Relaxed structures: P63/mmc Hf(0001) on F-43m GaP(110)

12 cells of Hf(0001) on 5 of GaP(110), with [1-210] along [1-11]; the film is strained by +0.6% and −1.4% in the plane and +0.1% along its normal. The learned potential PET-MAD placed the film on the substrate, for up to three pairs of terminations. DFT then relaxed up to 6 Å on each side of the interface, with the rest of the substrate held and the rest of the film rigid, and the same atoms of each slab alone.

The strained slab of P63/mmc Hf(0001) alone (Hf60), relaxed in r2SCAN+rVV10:
60
Lattice="-7.6854 5.4344 0 -3.8427 -10.8689 0 0 0 23.04" pbc="T T F"
Hf -4.94 -8.195 6.587
Hf -7.502 -6.383 6.587
Hf -4.618 -5.024 6.589
Hf -10.064 -4.572 6.588
Hf -1.738 -3.666 6.587
Hf -7.18 -3.212 6.588
Hf -4.3 -1.855 6.587
Hf -9.743 -1.401 6.588
Hf -1.416 -0.495 6.588
Hf -6.862 -0.044 6.588
Hf -3.979 1.316 6.588
Hf -6.54 3.128 6.587
Hf -3.117 -8.325 8.957
Hf -5.678 -6.513 8.957
Hf -2.795 -5.155 8.958
Hf -8.239 -4.702 8.957
Hf -5.358 -3.343 8.958
Hf -2.476 -1.985 8.957
Hf -7.92 -1.532 8.958
Hf -5.037 -0.173 8.957
Hf -2.155 1.185 8.958
Hf -7.599 1.639 8.957
Hf -4.717 2.997 8.958
Hf -7.279 4.808 8.958
Hf -4.965 -8.21 11.521
Hf -7.526 -6.398 11.521
Hf -4.644 -5.039 11.521
Hf -10.088 -4.587 11.521
Hf -1.762 -3.681 11.521
Hf -7.206 -3.228 11.521
Hf -4.324 -1.869 11.521
Hf -9.768 -1.416 11.521
Hf -1.442 -0.511 11.521
Hf -6.886 -0.058 11.521
Hf -4.004 1.301 11.521
Hf -6.566 3.112 11.521
Hf -3.125 -8.324 14.083
Hf -5.687 -6.512 14.083
Hf -2.805 -5.154 14.083
Hf -8.248 -4.701 14.083
Hf -5.367 -3.342 14.083
Hf -2.484 -1.983 14.083
Hf -7.928 -1.531 14.083
Hf -5.046 -0.172 14.083
Hf -2.164 1.187 14.083
Hf -7.608 1.639 14.083
Hf -4.726 2.998 14.083
Hf -7.288 4.81 14.083
Hf -4.953 -8.191 16.509
Hf -7.515 -6.38 16.509
Hf -4.633 -5.021 16.509
Hf -10.077 -4.568 16.509
Hf -1.751 -3.663 16.509
Hf -7.195 -3.21 16.509
Hf -4.313 -1.851 16.509
Hf -9.757 -1.398 16.509
Hf -1.431 -0.493 16.509
Hf -6.875 -0.04 16.509
Hf -3.993 1.319 16.509
Hf -6.555 3.13 16.509
